Relaxed structures from a DFT study of the recoil ejection of Cl from the surface of Ge(111), with one Cl on each top Ge atom

They can include metastable forms, forms that only their symmetry keeps from distorting, and reference structures, such as a clean host or a free molecule. Many lattices were held, and may come from another functional. Learned potentials proposed many of the starting structures, and made any amorphous part.

A slab (9 Cl, 54 Ge and 9 H atoms), relaxed in r2SCAN with the first 27 atoms held:
72
Lattice="11.9997 0 0 -5.9999 10.3921 0 0 0 25" pbc="T T F"
H 0 0 2
H 4 0 2
H 8 0 2
H -2 3.464 2
H 2 3.464 2
H 6 3.464 2
H -4 6.928 2
H 0 6.928 2
H 4 6.928 2
Ge 0 0 3.541
Ge 4 0 3.541
Ge 8 0 3.541
Ge -2 3.464 3.541
Ge 2 3.464 3.541
Ge 6 3.464 3.541
Ge -4 6.928 3.541
Ge 0 6.928 3.541
Ge 4 6.928 3.541
Ge 0 2.309 4.357
Ge 4 2.309 4.357
Ge 8 2.309 4.357
Ge -2 5.773 4.357
Ge 2 5.773 4.357
Ge 6 5.773 4.357
Ge -4 9.237 4.357
Ge 0 9.237 4.357
Ge 4 9.237 4.357
Ge 0.003 2.308 6.793
Ge 4.003 2.308 6.793
Ge 8.003 2.308 6.793
Ge -1.997 5.772 6.794
Ge 2.003 5.772 6.794
Ge 6.003 5.772 6.793
Ge -3.997 9.236 6.793
Ge 0.003 9.236 6.793
Ge 4.002 9.236 6.794
Ge 2.005 1.152 7.614
Ge 6.004 1.152 7.613
Ge 10.004 1.152 7.613
Ge 0.004 4.616 7.613
Ge 4.004 4.616 7.613
Ge 8.004 4.616 7.613
Ge -1.996 8.08 7.613
Ge 2.004 8.08 7.614
Ge 6.004 8.081 7.613
Ge 2.005 1.152 10.063
Ge 6.005 1.152 10.063
Ge 10.005 1.151 10.063
Ge 0.005 4.616 10.063
Ge 4.005 4.616 10.063
Ge 8.006 4.616 10.063
Ge -1.994 8.08 10.063
Ge 2.005 8.08 10.063
Ge 6.005 8.079 10.063
Ge -1.993 3.46 10.838
Ge 2.006 3.46 10.838
Ge 6.007 3.461 10.838
Ge -3.993 6.925 10.838
Ge 0.006 6.924 10.838
Ge 4.006 6.924 10.838
Ge -5.993 10.388 10.838
Ge -1.993 10.389 10.838
Ge 2.006 10.388 10.838
Cl -1.989 3.458 13
Cl 2.011 3.457 13
Cl 6.011 3.457 13
Cl -3.989 6.922 13
Cl 0.011 6.922 13
Cl 4.012 6.922 13
Cl -5.989 10.386 13
Cl -1.988 10.386 13
Cl 2.011 10.387 13
